Relaxed structures from a DFT study of P at the Σ13 (431)[-111] symmetric tilt grain boundary in bcc Mo

They can include metastable forms and reference structures, such as a clean host or a free molecule. Learned potentials proposed many of the starting structures, and made any amorphous part.

A periodic cell (Mo160P), relaxed in r2SCAN with the first 24 atoms held:
161
Lattice="10.9146 0 0 -4.5478 9.2756 0 0 0 25.2111" pbc="T T T"
Mo 1.447 1.663 0.618
Mo 4.175 1.663 0.618
Mo 6.904 1.663 0.618
Mo 9.633 1.663 0.618
Mo -2.049 4.208 0.898
Mo 0.68 4.208 0.898
Mo 3.409 4.208 0.898
Mo 6.138 4.208 0.898
Mo -2.865 6.838 1.715
Mo -0.137 6.838 1.715
Mo 2.592 6.838 1.715
Mo 5.321 6.838 1.715
Mo -0.591 2.2 23.496
Mo 2.138 2.2 23.496
Mo 4.866 2.2 23.496
Mo 7.595 2.2 23.496
Mo -4.323 8.845 24.313
Mo -1.594 8.845 24.313
Mo 1.135 8.845 24.313
Mo 3.864 8.845 24.313
Mo -0.827 6.301 24.593
Mo 1.902 6.301 24.593
Mo 4.63 6.301 24.593
Mo 7.359 6.301 24.593
Mo -3.895 9.231 2.319
Mo -1.169 9.231 2.316
Mo 1.563 9.23 2.315
Mo 4.292 9.23 2.318
Mo -0.274 2.494 2.935
Mo 2.453 2.494 2.934
Mo 5.184 2.494 2.932
Mo 7.913 2.494 2.933
Mo -1.135 4.947 3.442
Mo 1.595 4.947 3.441
Mo 4.327 4.948 3.441
Mo 7.055 4.949 3.443
Mo -2.063 7.446 4.147
Mo 0.665 7.441 4.137
Mo 3.402 7.443 4.14
Mo 6.129 7.443 4.146
Mo 1.564 0.67 4.763
Mo 4.291 0.672 4.751
Mo 7.026 0.669 4.752
Mo 9.757 0.667 4.76
Mo 0.639 3.161 5.363
Mo 3.373 3.163 5.356
Mo 6.106 3.165 5.36
Mo 8.831 3.16 5.364
Mo -0.242 5.638 5.948
Mo 2.491 5.634 5.94
Mo 5.231 5.638 5.949
Mo 7.953 5.642 5.957
Mo 1.539 8.136 6.56
Mo 4.294 8.137 6.593
Mo -3.9 8.15 6.617
Mo -1.176 8.151 6.605
Mo -0.25 1.358 7.228
Mo 2.488 1.361 7.213
Mo 5.217 1.359 7.195
Mo 7.953 1.354 7.205
Mo -1.164 3.835 7.822
Mo 1.562 3.842 7.809
Mo 4.308 3.841 7.811
Mo 7.038 3.847 7.818
Mo 0.645 6.336 8.401
Mo 3.385 6.308 8.382
Mo 6.127 6.347 8.425
Mo -2.067 6.356 8.428
Mo 2.405 8.783 8.947
Mo 5.211 8.824 9.098
Mo -2.986 8.854 9.11
Mo -0.285 8.85 9.105
Mo 3.413 2.049 9.642
Mo 6.15 2.068 9.646
Mo 8.837 1.974 9.735
Mo 0.677 2.053 9.659
Mo 8 4.614 10.249
Mo -0.207 4.602 10.25
Mo 2.507 4.566 10.259
Mo 5.249 4.558 10.262
Mo 4.235 6.868 10.843
Mo 1.443 6.944 10.882
Mo -1.252 7.018 10.899
Mo 6.957 6.998 10.891
P 3.158 8.999 11.089
Mo -0.153 0.365 11.596
Mo 2.503 0.37 11.63
Mo 5.261 0.36 11.586
Mo 1.741 2.914 12.011
Mo 4.443 2.904 12
Mo -0.93 3.051 12.042
Mo 7.154 3.085 12.036
Mo 8.353 0.952 12.821
Mo -3.279 7.674 13.218
Mo -0.524 7.678 13.218
Mo 2.204 7.7 13.192
Mo 4.899 7.702 13.196
Mo 0.245 5.142 13.498
Mo 2.964 5.134 13.46
Mo -2.502 5.151 13.501
Mo 5.664 5.161 13.491
Mo 1.068 2.548 14.387
Mo 3.786 2.526 14.372
Mo 6.482 2.575 14.405
Mo 9.288 2.644 14.476
Mo 2.072 0.108 14.944
Mo 4.806 0.107 14.954
Mo 10.286 0.12 14.98
Mo 7.505 0.093 15.099
Mo 1.183 6.827 15.543
Mo 3.902 6.828 15.546
Mo 6.619 6.838 15.544
Mo -1.558 6.842 15.555
Mo -0.691 4.403 16.115
Mo 2.034 4.375 16.085
Mo 4.743 4.383 16.091
Mo 7.467 4.396 16.103
Mo 0.243 1.863 16.818
Mo 2.963 1.855 16.797
Mo 5.678 1.862 16.819
Mo 8.419 1.868 16.84
Mo -3.397 8.626 17.4
Mo -0.674 8.624 17.389
Mo 2.044 8.614 17.421
Mo 4.798 8.621 17.417
Mo -2.49 6.131 18
Mo 0.244 6.119 17.999
Mo 2.973 6.123 18.001
Mo 5.7 6.128 17.997
Mo -1.603 3.637 18.609
Mo 1.132 3.63 18.601
Mo 3.852 3.633 18.597
Mo 6.577 3.636 18.602
Mo 2.065 1.105 19.265
Mo 4.784 1.11 19.267
Mo 7.518 1.108 19.276
Mo 10.252 1.107 19.27
Mo -1.607 7.891 19.849
Mo 1.12 7.894 19.85
Mo 3.852 7.888 19.856
Mo 6.58 7.891 19.856
Mo -0.689 5.386 20.454
Mo 2.041 5.385 20.454
Mo 4.768 5.386 20.454
Mo 7.496 5.385 20.454
Mo 0.228 2.874 21.068
Mo 2.955 2.875 21.067
Mo 5.681 2.875 21.067
Mo 8.412 2.875 21.07
Mo 1.158 0.359 21.765
Mo 3.885 0.358 21.766
Mo 6.614 0.36 21.765
Mo 9.344 0.36 21.767
Mo -2.535 7.175 22.278
Mo 0.193 7.176 22.281
Mo 2.92 7.175 22.28
Mo 5.651 7.175 22.281
Mo -1.619 4.617 22.891
Mo 1.11 4.616 22.891
Mo 3.838 4.616 22.891
Mo 6.567 4.616 22.891

A periodic cell (Mo159P), relaxed in r2SCAN with the first 24 atoms held:
160
Lattice="10.9146 0 0 -4.5478 9.2756 0 0 0 25.2111" pbc="T T T"
Mo 1.447 1.663 0.618
Mo 4.175 1.663 0.618
Mo 6.904 1.663 0.618
Mo 9.633 1.663 0.618
Mo -2.049 4.208 0.898
Mo 0.68 4.208 0.898
Mo 3.409 4.208 0.898
Mo 6.138 4.208 0.898
Mo -2.865 6.838 1.715
Mo -0.137 6.838 1.715
Mo 2.592 6.838 1.715
Mo 5.321 6.838 1.715
Mo -0.591 2.2 23.496
Mo 2.138 2.2 23.496
Mo 4.866 2.2 23.496
Mo 7.595 2.2 23.496
Mo -4.323 8.845 24.313
Mo -1.594 8.845 24.313
Mo 1.135 8.845 24.313
Mo 3.864 8.845 24.313
Mo -0.827 6.301 24.593
Mo 1.902 6.301 24.593
Mo 4.63 6.301 24.593
Mo 7.359 6.301 24.593
Mo -3.894 9.234 2.328
Mo -1.165 9.234 2.329
Mo 1.563 9.234 2.33
Mo 4.29 9.235 2.328
Mo -0.272 2.501 2.944
Mo 2.457 2.502 2.945
Mo 5.186 2.502 2.945
Mo 7.913 2.501 2.945
Mo -1.128 4.956 3.455
Mo 1.599 4.958 3.457
Mo 4.326 4.957 3.456
Mo 7.057 4.957 3.455
Mo -2.057 7.454 4.162
Mo 0.671 7.453 4.162
Mo 3.396 7.455 4.163
Mo 6.125 7.45 4.158
Mo 1.572 0.676 4.773
Mo 4.303 0.678 4.776
Mo 7.028 0.678 4.777
Mo 9.758 0.678 4.775
Mo 0.651 3.179 5.38
Mo 3.375 3.178 5.382
Mo 6.101 3.177 5.382
Mo 8.836 3.176 5.381
Mo -0.231 5.655 5.975
Mo 2.493 5.657 5.982
Mo 5.22 5.658 5.972
Mo 7.953 5.654 5.97
Mo -3.901 8.156 6.621
Mo -1.167 8.156 6.629
Mo 1.555 8.164 6.648
Mo 4.287 8.159 6.638
Mo -0.231 1.368 7.223
Mo 2.499 1.373 7.221
Mo 5.222 1.376 7.234
Mo 7.953 1.373 7.231
Mo -1.144 3.86 7.845
Mo 4.293 3.876 7.847
Mo 7.025 3.865 7.836
Mo 1.575 3.876 7.852
Mo -2.069 6.349 8.44
Mo 6.111 6.361 8.445
Mo 0.663 6.364 8.467
Mo 3.381 6.36 8.468
Mo -2.998 8.84 9.106
Mo -0.268 8.877 9.141
Mo 2.465 8.875 9.146
Mo 5.179 8.857 9.137
Mo 0.687 2.051 9.636
Mo 3.408 2.054 9.663
Mo 6.148 2.066 9.665
Mo 8.877 2.055 9.664
Mo -0.219 4.59 10.332
Mo 5.235 4.613 10.294
Mo 7.983 4.582 10.286
Mo 2.47 4.573 10.369
Mo -1.268 6.995 10.865
Mo 1.48 7.015 10.909
Mo 4.184 7.007 10.912
Mo 6.91 6.959 10.899
P 2.416 0.195 11.423
Mo 10.704 0.302 11.586
Mo 5.182 0.4 11.64
Mo 7.92 0.37 11.662
Mo 1.775 2.698 12.025
Mo -0.969 2.847 12.009
Mo 7.195 2.916 12.007
Mo 4.507 2.961 12.018
Mo 4.92 7.647 13.217
Mo -3.261 7.677 13.185
Mo 2.182 7.677 13.221
Mo -0.58 7.765 13.17
Mo -2.473 5.139 13.42
Mo 0.254 5.125 13.39
Mo 2.959 5.111 13.43
Mo 5.698 5.113 13.467
Mo 3.792 2.526 14.36
Mo 6.516 2.502 14.356
Mo 9.233 2.522 14.354
Mo 1.05 2.557 14.374
Mo 4.815 0.095 14.946
Mo 7.547 0.087 14.94
Mo 10.271 0.105 14.919
Mo 2.074 0.106 14.961
Mo -1.541 6.812 15.504
Mo 1.168 6.813 15.507
Mo 3.912 6.811 15.534
Mo 6.645 6.807 15.516
Mo -0.707 4.372 16.06
Mo 2.03 4.37 16.06
Mo 4.761 4.36 16.057
Mo 7.492 4.362 16.059
Mo 2.963 1.849 16.779
Mo 5.699 1.844 16.784
Mo 8.423 1.842 16.777
Mo 0.228 1.853 16.784
Mo -3.391 8.615 17.351
Mo -0.666 8.609 17.376
Mo 2.061 8.609 17.375
Mo 4.795 8.61 17.37
Mo -2.479 6.113 17.97
Mo 0.249 6.112 17.969
Mo 2.976 6.111 17.969
Mo 5.712 6.111 17.976
Mo -1.601 3.622 18.575
Mo 1.127 3.621 18.573
Mo 3.858 3.619 18.573
Mo 6.589 3.619 18.573
Mo 2.064 1.097 19.244
Mo 4.794 1.096 19.244
Mo 7.524 1.095 19.245
Mo 10.252 1.094 19.243
Mo -1.608 7.882 19.826
Mo 1.124 7.881 19.83
Mo 3.853 7.881 19.829
Mo 6.58 7.88 19.833
Mo -0.687 5.378 20.432
Mo 2.043 5.377 20.433
Mo 4.772 5.376 20.433
Mo 7.502 5.376 20.435
Mo 0.227 2.868 21.052
Mo 2.957 2.868 21.052
Mo 5.685 2.867 21.053
Mo 8.415 2.867 21.051
Mo 1.16 0.357 21.751
Mo 3.888 0.356 21.752
Mo 6.617 0.355 21.753
Mo 9.345 0.357 21.754
Mo -2.533 7.172 22.267
Mo 0.194 7.172 22.266
Mo 2.923 7.172 22.267
Mo 5.652 7.173 22.265
Mo -1.618 4.615 22.882
Mo 1.11 4.615 22.879
Mo 3.841 4.616 22.88
Mo 6.569 4.615 22.879

A slab (Mo160P), relaxed in r2SCAN with the first 24 atoms held:
161
Lattice="10.9146 0 0 -4.5478 9.2756 0 0 0 36.94" pbc="T T F"
Mo -0.585 2.224 16.757
Mo 2.144 2.224 16.757
Mo 4.873 2.224 16.757
Mo 7.601 2.224 16.757
Mo -4.319 8.871 17.565
Mo -1.59 8.871 17.565
Mo 1.139 8.871 17.565
Mo 3.868 8.871 17.565
Mo -0.819 6.332 17.856
Mo 1.911 6.332 17.856
Mo 4.639 6.332 17.856
Mo 7.368 6.332 17.856
Mo 1.452 1.682 19.084
Mo 4.18 1.682 19.084
Mo 6.909 1.682 19.084
Mo 9.638 1.682 19.084
Mo -2.052 4.222 19.363
Mo 0.677 4.222 19.363
Mo 3.405 4.222 19.363
Mo 6.134 4.222 19.363
Mo -2.862 6.845 20.187
Mo -0.134 6.845 20.187
Mo 2.595 6.845 20.187
Mo 5.324 6.845 20.187
Mo -3.423 7.447 6.495
Mo -0.694 7.447 6.495
Mo 2.035 7.447 6.495
Mo 4.763 7.447 6.495
Mo 0.179 5.028 7.018
Mo 2.907 5.027 7.018
Mo 5.636 5.027 7.018
Mo 8.365 5.028 7.018
Mo 1.14 2.526 7.619
Mo 3.869 2.526 7.619
Mo 6.598 2.526 7.619
Mo 9.326 2.526 7.619
Mo 2.033 0.051 8.11
Mo 4.761 0.051 8.11
Mo 7.49 0.051 8.11
Mo 10.219 0.051 8.11
Mo -1.568 6.812 8.77
Mo 1.161 6.812 8.77
Mo 3.889 6.812 8.77
Mo 6.618 6.812 8.77
Mo -0.681 4.31 9.372
Mo 2.048 4.31 9.372
Mo 4.777 4.31 9.372
Mo 7.505 4.31 9.372
Mo 0.263 1.811 9.999
Mo 2.991 1.811 9.999
Mo 5.72 1.811 9.999
Mo 8.449 1.811 9.999
Mo -3.396 8.608 10.602
Mo -0.667 8.608 10.602
Mo 2.062 8.608 10.602
Mo 4.79 8.608 10.602
Mo -2.493 6.096 11.257
Mo 0.236 6.096 11.257
Mo 2.964 6.096 11.257
Mo 5.693 6.096 11.257
Mo -1.598 3.587 11.849
Mo 1.131 3.586 11.85
Mo 3.859 3.587 11.849
Mo 6.588 3.587 11.85
Mo 2.063 1.083 12.499
Mo 4.791 1.083 12.498
Mo 7.52 1.082 12.498
Mo 10.248 1.083 12.498
Mo -1.614 7.885 13.09
Mo 1.115 7.885 13.09
Mo 3.843 7.886 13.09
Mo 6.572 7.886 13.09
Mo -0.675 5.379 13.701
Mo 2.054 5.379 13.701
Mo 4.783 5.379 13.701
Mo 7.511 5.379 13.701
Mo 0.236 2.873 14.312
Mo 2.965 2.873 14.312
Mo 5.694 2.873 14.312
Mo 8.422 2.873 14.312
Mo 1.163 0.369 15.008
Mo 3.892 0.368 15.008
Mo 6.621 0.368 15.008
Mo 9.35 0.369 15.008
Mo -2.53 7.182 15.521
Mo 0.199 7.182 15.521
Mo 2.928 7.182 15.521
Mo 5.657 7.183 15.521
Mo -1.609 4.632 16.149
Mo 1.12 4.631 16.148
Mo 3.848 4.632 16.148
Mo 6.577 4.631 16.149
Mo -3.888 9.256 20.794
Mo -1.16 9.255 20.794
Mo 1.567 9.255 20.793
Mo 4.297 9.255 20.794
Mo -0.261 2.531 21.417
Mo 2.47 2.531 21.415
Mo 5.196 2.532 21.417
Mo 7.923 2.532 21.414
Mo -1.115 4.99 21.931
Mo 1.614 4.991 21.933
Mo 4.342 4.991 21.931
Mo 7.07 4.992 21.929
Mo -2.042 7.498 22.63
Mo 0.687 7.497 22.63
Mo 3.413 7.496 22.631
Mo 6.142 7.497 22.629
Mo 1.593 0.726 23.241
Mo 4.321 0.726 23.24
Mo 7.05 0.726 23.239
Mo 9.778 0.727 23.239
Mo 0.664 3.231 23.841
Mo 3.385 3.231 23.849
Mo 6.111 3.232 23.85
Mo 8.842 3.237 23.847
Mo -0.217 5.709 24.439
Mo 2.513 5.705 24.446
Mo 5.238 5.706 24.443
Mo 7.963 5.711 24.435
Mo -3.876 8.21 25.093
Mo -1.148 8.21 25.096
Mo 1.578 8.211 25.099
Mo 4.314 8.209 25.092
Mo -0.219 1.441 25.687
Mo 2.508 1.441 25.689
Mo 5.23 1.446 25.684
Mo 7.958 1.436 25.689
Mo -1.143 3.941 26.296
Mo 1.601 3.956 26.336
Mo 4.324 3.958 26.346
Mo 7.051 3.957 26.335
Mo -2.018 6.44 26.944
Mo 0.717 6.438 26.934
Mo 6.168 6.439 26.939
Mo 3.436 6.452 26.949
Mo -2.946 8.922 27.585
Mo -0.22 8.924 27.591
Mo 5.236 8.941 27.577
Mo 2.51 8.959 27.558
Mo 3.426 2.148 28.177
Mo 0.704 2.152 28.166
Mo 6.156 2.159 28.174
Mo 8.882 2.16 28.169
Mo -0.296 4.643 28.728
Mo 5.196 4.673 28.833
Mo 7.921 4.671 28.805
Mo 2.509 4.682 28.854
Mo 7.056 7.14 29.319
Mo 4.329 7.171 29.324
Mo -1.144 7.132 29.385
Mo 1.593 7.141 29.397
Mo 2.475 0.325 29.945
Mo 5.178 0.373 29.93
Mo 7.919 0.389 29.923
Mo 10.653 0.428 29.939
Mo 7.056 2.81 30.44
Mo -1.172 2.845 30.471
Mo 4.287 2.788 30.457
Mo 1.598 2.854 30.459
P 0.866 5.239 30.818

A slab (Mo159P), relaxed in r2SCAN with the first 24 atoms held:
160
Lattice="10.9146 0 0 -4.5478 9.2756 0 0 0 36.94" pbc="T T F"
Mo -0.585 2.224 16.757
Mo 2.144 2.224 16.757
Mo 4.873 2.224 16.757
Mo 7.601 2.224 16.757
Mo -4.319 8.871 17.565
Mo -1.59 8.871 17.565
Mo 1.139 8.871 17.565
Mo 3.868 8.871 17.565
Mo -0.819 6.332 17.856
Mo 1.911 6.332 17.856
Mo 4.639 6.332 17.856
Mo 7.368 6.332 17.856
Mo 1.452 1.682 19.084
Mo 4.18 1.682 19.084
Mo 6.909 1.682 19.084
Mo 9.638 1.682 19.084
Mo -2.052 4.222 19.363
Mo 0.677 4.222 19.363
Mo 3.405 4.222 19.363
Mo 6.134 4.222 19.363
Mo -2.862 6.845 20.187
Mo -0.134 6.845 20.187
Mo 2.595 6.845 20.187
Mo 5.324 6.845 20.187
Mo -3.423 7.447 6.495
Mo -0.694 7.447 6.495
Mo 2.034 7.447 6.495
Mo 4.763 7.447 6.495
Mo 0.179 5.028 7.018
Mo 2.907 5.028 7.018
Mo 5.636 5.028 7.018
Mo 8.364 5.028 7.018
Mo 1.14 2.526 7.619
Mo 3.869 2.526 7.619
Mo 6.597 2.526 7.619
Mo 9.326 2.526 7.619
Mo 2.032 0.051 8.11
Mo 4.761 0.051 8.11
Mo 7.489 0.051 8.11
Mo 10.218 0.051 8.11
Mo -1.568 6.812 8.77
Mo 1.161 6.812 8.77
Mo 3.889 6.812 8.77
Mo 6.618 6.812 8.77
Mo -0.681 4.31 9.373
Mo 2.048 4.31 9.373
Mo 4.776 4.31 9.373
Mo 7.505 4.31 9.373
Mo 0.263 1.811 9.999
Mo 2.991 1.811 9.999
Mo 5.72 1.811 9.999
Mo 8.448 1.811 9.999
Mo -3.396 8.609 10.602
Mo -0.667 8.609 10.602
Mo 2.062 8.609 10.602
Mo 4.79 8.609 10.602
Mo -2.493 6.096 11.257
Mo 0.236 6.096 11.257
Mo 2.964 6.096 11.257
Mo 5.693 6.096 11.257
Mo -1.598 3.587 11.85
Mo 1.13 3.587 11.849
Mo 3.859 3.587 11.849
Mo 6.588 3.586 11.85
Mo 2.063 1.083 12.498
Mo 4.791 1.083 12.499
Mo 7.52 1.083 12.499
Mo 10.248 1.083 12.498
Mo -1.614 7.886 13.09
Mo 1.115 7.886 13.09
Mo 3.843 7.886 13.09
Mo 6.572 7.886 13.09
Mo -0.675 5.379 13.701
Mo 2.054 5.379 13.701
Mo 4.782 5.379 13.701
Mo 7.511 5.379 13.701
Mo 0.236 2.873 14.312
Mo 2.965 2.873 14.312
Mo 5.694 2.873 14.312
Mo 8.422 2.873 14.312
Mo 1.163 0.369 15.007
Mo 3.892 0.369 15.008
Mo 6.621 0.368 15.008
Mo 9.349 0.369 15.008
Mo -2.529 7.182 15.521
Mo 0.199 7.182 15.522
Mo 2.928 7.182 15.522
Mo 5.656 7.182 15.521
Mo -1.609 4.631 16.149
Mo 1.119 4.632 16.149
Mo 3.848 4.631 16.149
Mo 6.577 4.631 16.148
Mo -3.886 9.254 20.787
Mo -1.162 9.256 20.795
Mo 1.57 9.255 20.794
Mo 4.299 9.257 20.799
Mo -0.261 2.533 21.415
Mo 2.468 2.532 21.416
Mo 5.196 2.532 21.416
Mo 7.923 2.534 21.415
Mo -1.115 4.992 21.931
Mo 1.615 4.993 21.932
Mo 4.344 4.993 21.933
Mo 7.072 4.992 21.933
Mo -2.041 7.497 22.63
Mo 0.687 7.497 22.63
Mo 3.414 7.493 22.63
Mo 6.148 7.495 22.629
Mo 1.591 0.728 23.241
Mo 4.326 0.726 23.239
Mo 7.05 0.728 23.238
Mo 9.776 0.722 23.229
Mo 0.654 3.236 23.847
Mo 3.388 3.233 23.846
Mo 6.113 3.233 23.85
Mo 8.842 3.232 23.849
Mo -0.216 5.706 24.444
Mo 2.513 5.709 24.446
Mo 5.241 5.704 24.447
Mo 7.97 5.703 24.447
Mo -3.876 8.205 25.094
Mo -1.146 8.205 25.089
Mo 1.584 8.208 25.093
Mo 4.315 8.217 25.09
Mo -0.224 1.443 25.677
Mo 2.505 1.44 25.664
Mo 5.231 1.448 25.692
Mo 7.965 1.446 25.686
Mo -1.123 3.957 26.34
Mo 1.612 3.961 26.324
Mo 4.332 3.966 26.333
Mo 7.064 3.958 26.344
Mo 0.714 6.437 26.947
Mo 3.448 6.445 26.943
Mo -2.004 6.422 26.961
Mo 6.171 6.436 26.953
Mo -2.951 8.923 27.562
Mo -0.231 8.93 27.565
Mo 2.501 8.941 27.57
Mo 5.23 8.943 27.578
Mo 0.684 2.15 28.094
Mo 3.409 2.161 28.145
Mo 6.16 2.169 28.19
Mo 8.88 2.158 28.168
Mo -0.202 4.641 28.827
Mo 2.488 4.674 28.833
Mo 5.203 4.668 28.832
Mo 7.942 4.66 28.851
Mo 7.044 7.15 29.315
Mo -1.136 7.151 29.33
Mo 1.589 7.164 29.318
Mo 4.324 7.172 29.33
Mo 2.46 0.392 29.879
Mo 5.177 0.383 29.906
Mo 7.899 0.41 29.942
Mo 10.67 0.397 29.915
Mo -1.079 2.79 30.41
P 1.522 2.812 30.381
Mo 4.172 2.795 30.385
Mo 7.038 2.787 30.447

A slab (Mo160P), relaxed in r2SCAN with the first 24 atoms held:
161
Lattice="10.9146 0 0 -4.5478 9.2756 0 0 0 36.94" pbc="T T F"
Mo -0.585 2.224 16.757
Mo 2.144 2.224 16.757
Mo 4.873 2.224 16.757
Mo 7.601 2.224 16.757
Mo -4.319 8.871 17.565
Mo -1.59 8.871 17.565
Mo 1.139 8.871 17.565
Mo 3.868 8.871 17.565
Mo -0.819 6.332 17.856
Mo 1.911 6.332 17.856
Mo 4.639 6.332 17.856
Mo 7.368 6.332 17.856
Mo 1.452 1.682 19.084
Mo 4.18 1.682 19.084
Mo 6.909 1.682 19.084
Mo 9.638 1.682 19.084
Mo -2.052 4.222 19.363
Mo 0.677 4.222 19.363
Mo 3.405 4.222 19.363
Mo 6.134 4.222 19.363
Mo -2.862 6.845 20.187
Mo -0.134 6.845 20.187
Mo 2.595 6.845 20.187
Mo 5.324 6.845 20.187
Mo -3.422 7.448 6.494
Mo -0.693 7.448 6.494
Mo 2.036 7.448 6.494
Mo 4.764 7.448 6.494
Mo 0.18 5.029 7.017
Mo 2.909 5.029 7.017
Mo 5.637 5.029 7.017
Mo 8.366 5.029 7.017
Mo 1.141 2.527 7.618
Mo 3.87 2.527 7.618
Mo 6.599 2.527 7.618
Mo 9.328 2.527 7.618
Mo 2.034 0.052 8.109
Mo 4.762 0.052 8.109
Mo 7.491 0.052 8.109
Mo 10.22 0.052 8.109
Mo -1.567 6.813 8.769
Mo 1.162 6.814 8.769
Mo 3.89 6.814 8.769
Mo 6.619 6.814 8.769
Mo -0.68 4.311 9.372
Mo 2.049 4.311 9.372
Mo 4.778 4.311 9.372
Mo 7.506 4.311 9.372
Mo 0.264 1.812 9.998
Mo 2.992 1.812 9.998
Mo 5.721 1.812 9.998
Mo 8.449 1.812 9.998
Mo -3.395 8.61 10.602
Mo -0.666 8.61 10.602
Mo 2.063 8.61 10.602
Mo 4.791 8.61 10.602
Mo -2.492 6.097 11.256
Mo 0.236 6.097 11.256
Mo 2.965 6.097 11.256
Mo 5.694 6.098 11.256
Mo -1.597 3.587 11.849
Mo 1.131 3.587 11.849
Mo 3.86 3.587 11.849
Mo 6.588 3.587 11.849
Mo 2.063 1.084 12.498
Mo 4.792 1.083 12.498
Mo 7.52 1.083 12.498
Mo 10.249 1.083 12.498
Mo -1.614 7.886 13.09
Mo 1.115 7.886 13.09
Mo 3.844 7.886 13.09
Mo 6.572 7.886 13.09
Mo -0.674 5.38 13.701
Mo 2.054 5.38 13.701
Mo 4.783 5.38 13.7
Mo 7.511 5.38 13.7
Mo 0.237 2.874 14.312
Mo 2.965 2.874 14.312
Mo 5.694 2.874 14.311
Mo 8.423 2.874 14.312
Mo 1.164 0.369 15.008
Mo 3.893 0.369 15.007
Mo 6.621 0.369 15.008
Mo 9.35 0.369 15.008
Mo -2.529 7.183 15.521
Mo 0.199 7.183 15.522
Mo 2.928 7.183 15.521
Mo 5.657 7.183 15.521
Mo -1.609 4.632 16.148
Mo 1.12 4.631 16.149
Mo 3.849 4.632 16.149
Mo 6.577 4.631 16.148
Mo -3.89 9.255 20.793
Mo -1.16 9.255 20.793
Mo 1.569 9.255 20.792
Mo 4.297 9.255 20.793
Mo -0.261 2.532 21.416
Mo 2.468 2.532 21.416
Mo 5.196 2.532 21.416
Mo 7.923 2.532 21.415
Mo -1.117 4.991 21.926
Mo 1.615 4.991 21.931
Mo 4.345 4.991 21.929
Mo 7.07 4.992 21.932
Mo -2.043 7.498 22.63
Mo 0.686 7.496 22.63
Mo 3.414 7.497 22.632
Mo 6.143 7.497 22.631
Mo 1.593 0.727 23.235
Mo 4.324 0.728 23.241
Mo 7.05 0.728 23.239
Mo 9.775 0.726 23.24
Mo 0.654 3.234 23.846
Mo 3.386 3.232 23.848
Mo 6.112 3.232 23.849
Mo 8.84 3.235 23.847
Mo -0.212 5.713 24.439
Mo 2.52 5.704 24.435
Mo 5.237 5.706 24.443
Mo 7.968 5.706 24.443
Mo -3.88 8.212 25.092
Mo -1.152 8.217 25.086
Mo 1.583 8.212 25.092
Mo 4.308 8.208 25.1
Mo -0.219 1.441 25.674
Mo 2.507 1.442 25.684
Mo 5.236 1.442 25.692
Mo 7.961 1.445 25.686
Mo -1.133 3.946 26.336
Mo 1.607 3.951 26.328
Mo 4.335 3.955 26.337
Mo 7.049 3.965 26.334
Mo -2.021 6.441 26.939
Mo 0.697 6.422 26.901
Mo 3.435 6.44 26.959
Mo 6.155 6.443 26.953
Mo -2.956 8.935 27.562
Mo -0.218 8.927 27.581
Mo 2.503 8.935 27.569
Mo 5.225 8.94 27.58
Mo 8.902 2.191 28.141
Mo 3.451 2.148 28.177
Mo 0.709 2.154 28.169
Mo 6.169 2.159 28.189
Mo -0.241 4.679 28.802
Mo 2.486 4.652 28.805
Mo 5.197 4.684 28.831
Mo 7.931 4.68 28.825
Mo 1.543 7.088 29.328
Mo -1.147 7.151 29.307
Mo 7.02 7.166 29.323
Mo 4.304 7.144 29.411
Mo 2.474 0.374 29.921
Mo 10.665 0.378 29.918
Mo 5.2 0.361 30.001
Mo 7.974 0.443 29.957
Mo -1.151 2.826 30.424
Mo 1.586 2.799 30.438
Mo 7.035 2.843 30.447
Mo 4.307 2.801 30.457
P 2.48 8.032 31.304
